Relaxed structures: Im-3m K(110) on Fm-3m Be2C(111)

4 cells of K(110) on 10 of Be2C(111), with [001] along [1-21]; the film is strained by +1.9% and −0.1% in the plane and −0.2% along its normal. The learned potential PET-MAD placed the film on the substrate, for up to three pairs of terminations. DFT then relaxed up to 6 Å on each side of the interface, with the rest of the substrate held and the rest of the film rigid, and the same atoms of each slab alone.

The interface (Be160C80K16), relaxed in r2SCAN+rVV10:
256
Lattice="0 5.2971 0 -15.2914 0 0 0 0 46.08" pbc="T T F"
Be -13.762 0.885 6.852
Be -10.704 0.885 6.852
Be -7.645 0.885 6.852
Be -4.587 0.885 6.852
Be -1.529 0.885 6.852
Be -12.233 3.534 6.852
Be -9.175 3.534 6.852
Be -6.116 3.534 6.852
Be -3.058 3.534 6.852
Be 0 3.534 6.852
C -12.232 1.767 7.325
C -9.173 1.767 7.325
C -6.115 1.767 7.325
C -3.057 1.767 7.325
C 0.001 1.767 7.325
C -13.761 4.415 7.325
C -10.703 4.415 7.325
C -7.644 4.415 7.325
C -4.586 4.415 7.325
C -1.528 4.415 7.325
Be -12.232 0.002 7.946
Be -9.174 0.002 7.946
Be -6.115 0.002 7.946
Be -3.057 0.002 7.946
Be 0.001 0.002 7.946
Be -13.761 2.65 7.946
Be -10.703 2.65 7.946
Be -7.645 2.65 7.946
Be -4.586 2.65 7.946
Be -1.528 2.65 7.946
Be -12.232 1.767 9.201
Be -9.174 1.767 9.201
Be -6.115 1.767 9.201
Be -3.057 1.767 9.201
Be 0.001 1.767 9.201
Be -13.761 4.415 9.201
Be -10.703 4.415 9.201
Be -7.645 4.415 9.201
Be -4.586 4.415 9.201
Be -1.528 4.415 9.201
C -12.233 0.001 9.837
C -9.175 0.001 9.837
C -6.116 0.001 9.837
C -3.058 0.001 9.837
C 0 0.001 9.837
C -13.762 2.649 9.837
C -10.704 2.649 9.837
C -7.646 2.649 9.837
C -4.587 2.649 9.837
C -1.529 2.649 9.837
Be -13.762 0.883 10.446
Be -10.704 0.883 10.446
Be -7.645 0.883 10.446
Be -4.587 0.883 10.446
Be -1.529 0.883 10.446
Be -12.233 3.532 10.446
Be -9.174 3.532 10.446
Be -6.116 3.532 10.446
Be -3.058 3.532 10.446
Be 0 3.532 10.446
Be -12.233 0 11.688
Be -9.175 0 11.688
Be -6.117 0 11.688
Be -3.058 0 11.688
Be 0 0 11.688
Be -13.762 2.649 11.688
Be -10.704 2.649 11.688
Be -7.646 2.649 11.688
Be -4.587 2.649 11.688
Be -1.529 2.649 11.688
C -13.762 0.883 12.313
C -10.704 0.883 12.313
C -7.646 0.883 12.313
C -4.587 0.883 12.313
C -1.529 0.883 12.313
C -12.233 3.531 12.313
C -9.175 3.531 12.313
C -6.117 3.531 12.313
C -3.058 3.531 12.313
C 0 3.531 12.313
Be -12.233 1.766 12.937
Be -9.175 1.766 12.937
Be -6.117 1.766 12.937
Be -3.058 1.766 12.937
Be 0 1.766 12.937
Be -13.762 4.414 12.937
Be -10.704 4.414 12.937
Be -7.646 4.414 12.937
Be -4.587 4.414 12.937
Be -1.529 4.414 12.937
Be -13.762 0.883 14.185
Be -10.704 0.883 14.185
Be -7.646 0.883 14.185
Be -4.587 0.883 14.185
Be -1.529 0.883 14.185
Be -12.233 3.531 14.185
Be -9.175 3.531 14.185
Be -6.117 3.531 14.185
Be -3.058 3.531 14.185
Be 0 3.531 14.185
C -12.233 1.766 14.81
C -9.175 1.766 14.81
C -6.117 1.766 14.81
C -3.058 1.766 14.81
C 0 1.766 14.81
C -13.762 4.414 14.81
C -10.704 4.414 14.81
C -7.646 4.414 14.81
C -4.587 4.414 14.81
C -1.529 4.414 14.81
Be -12.233 0 15.434
Be -9.175 0 15.434
Be -6.117 0 15.434
Be -3.058 0 15.434
Be 0 0 15.434
Be -13.762 2.649 15.434
Be -10.704 2.649 15.434
Be -7.646 2.649 15.434
Be -4.587 2.649 15.434
Be -1.529 2.649 15.434
Be -12.233 1.766 16.683
Be -9.175 1.766 16.683
Be -6.117 1.766 16.683
Be -3.058 1.766 16.683
Be 0 1.766 16.683
Be -13.762 4.414 16.683
Be -10.704 4.414 16.683
Be -7.646 4.414 16.683
Be -4.587 4.414 16.683
Be -1.529 4.414 16.683
C -12.233 0 17.307
C -9.175 0 17.307
C -6.117 0 17.307
C -3.058 0 17.307
C 0 0 17.307
C -13.762 2.649 17.307
C -10.704 2.649 17.307
C -7.646 2.649 17.307
C -4.587 2.649 17.307
C -1.529 2.649 17.307
Be -13.762 0.883 17.931
Be -10.704 0.883 17.931
Be -7.646 0.883 17.931
Be -4.587 0.883 17.931
Be -1.529 0.883 17.931
Be -12.233 3.531 17.931
Be -9.175 3.531 17.931
Be -6.117 3.531 17.931
Be -3.058 3.531 17.931
Be 0 3.531 17.931
Be -12.233 0 19.18
Be -9.175 0 19.18
Be -6.117 0 19.18
Be -3.058 0 19.18
Be 0 0 19.18
Be -13.762 2.649 19.18
Be -10.704 2.649 19.18
Be -7.646 2.649 19.18
Be -4.587 2.649 19.18
Be -1.529 2.649 19.18
C -13.762 0.883 19.804
C -10.704 0.883 19.804
C -7.646 0.883 19.804
C -4.587 0.883 19.804
C -1.529 0.883 19.804
C -12.233 3.531 19.804
C -9.175 3.531 19.804
C -6.117 3.531 19.804
C -3.058 3.531 19.804
C 0 3.531 19.804
Be -12.233 1.766 20.428
Be -9.175 1.766 20.428
Be -6.117 1.766 20.428
Be -3.058 1.766 20.428
Be 0 1.766 20.428
Be -13.762 4.414 20.428
Be -10.704 4.414 20.428
Be -7.646 4.414 20.428
Be -4.587 4.414 20.428
Be -1.529 4.414 20.428
Be -13.762 0.883 21.675
Be -10.704 0.883 21.674
Be -7.645 0.883 21.675
Be -4.587 0.883 21.675
Be -1.529 0.883 21.675
Be -12.233 3.531 21.675
Be -9.175 3.531 21.675
Be -6.117 3.532 21.675
Be -3.058 3.532 21.675
Be 0 3.531 21.675
C -12.233 1.766 22.298
C -9.175 1.764 22.301
C -6.115 1.767 22.3
C -3.059 1.766 22.3
C 0 1.765 22.301
C -13.763 4.414 22.301
C -10.703 4.415 22.301
C -7.646 4.415 22.299
C -4.587 4.412 22.301
C -1.529 4.415 22.299
Be -12.234 0.001 22.913
Be -6.116 0 22.913
Be -3.058 0 22.914
Be -13.761 2.648 22.913
Be -10.706 2.648 22.913
Be -7.646 2.649 22.913
Be -4.588 2.647 22.912
Be -1.529 2.65 22.914
Be -9.174 5.295 22.913
Be -0.002 5.296 22.913
Be -12.233 1.764 24.201
Be -9.176 1.762 24.199
Be -6.117 1.769 24.201
Be -3.057 1.769 24.201
Be 0.001 1.765 24.2
Be -13.764 4.416 24.2
Be -10.704 4.417 24.2
Be -7.644 4.415 24.2
Be -4.587 4.409 24.2
Be -1.53 4.414 24.2
C -12.233 0.003 24.818
C -6.117 0.001 24.818
C -3.057 0.001 24.82
C -13.759 2.648 24.827
C -10.707 2.648 24.823
C -7.647 2.65 24.817
C -4.588 2.646 24.839
C -1.528 2.651 24.818
C -9.172 5.295 24.836
C -0.003 5.295 24.832
Be -13.764 0.879 25.316
Be -10.704 0.881 25.321
Be -7.641 0.89 25.31
Be -4.587 0.872 25.3
Be -1.533 0.891 25.308
Be -15.289 3.524 25.309
Be -12.233 3.541 25.303
Be -9.178 3.522 25.304
Be -6.122 3.537 25.319
Be -3.055 3.534 25.322
K -12.372 2.108 28.661
K -4.721 2.191 28.656
K -8.537 4.807 28.654
K -0.909 4.79 28.688
K -9.053 2.133 32.314
K -1.413 2.126 32.325
K -12.877 4.764 32.321
K -5.226 4.792 32.318
K -13.013 2.125 36.117
K -5.367 2.125 36.117
K -9.19 4.774 36.117
K -1.544 4.774 36.117
K -9.189 2.124 39.853
K -1.543 2.124 39.853
K -13.012 4.772 39.853
K -5.366 4.772 39.853

The strained slab of Im-3m K(110) alone (K16), relaxed in r2SCAN+rVV10:
16
Lattice="0 5.2971 0 -15.2914 0 0 0 0 25.6" pbc="T T F"
K -12.746 2.09 7.242
K -5.099 2.086 7.23
K -1.292 4.741 7.235
K -8.908 4.742 7.252
K -9.244 2.1 10.944
K -1.607 2.101 10.944
K -13.075 4.747 10.943
K -5.429 4.746 10.933
K -13.084 2.1 14.635
K -5.438 2.1 14.635
K -9.261 4.749 14.635
K -1.615 4.749 14.635
K -9.26 2.099 18.37
K -1.614 2.099 18.37
K -13.083 4.748 18.37
K -5.437 4.748 18.37
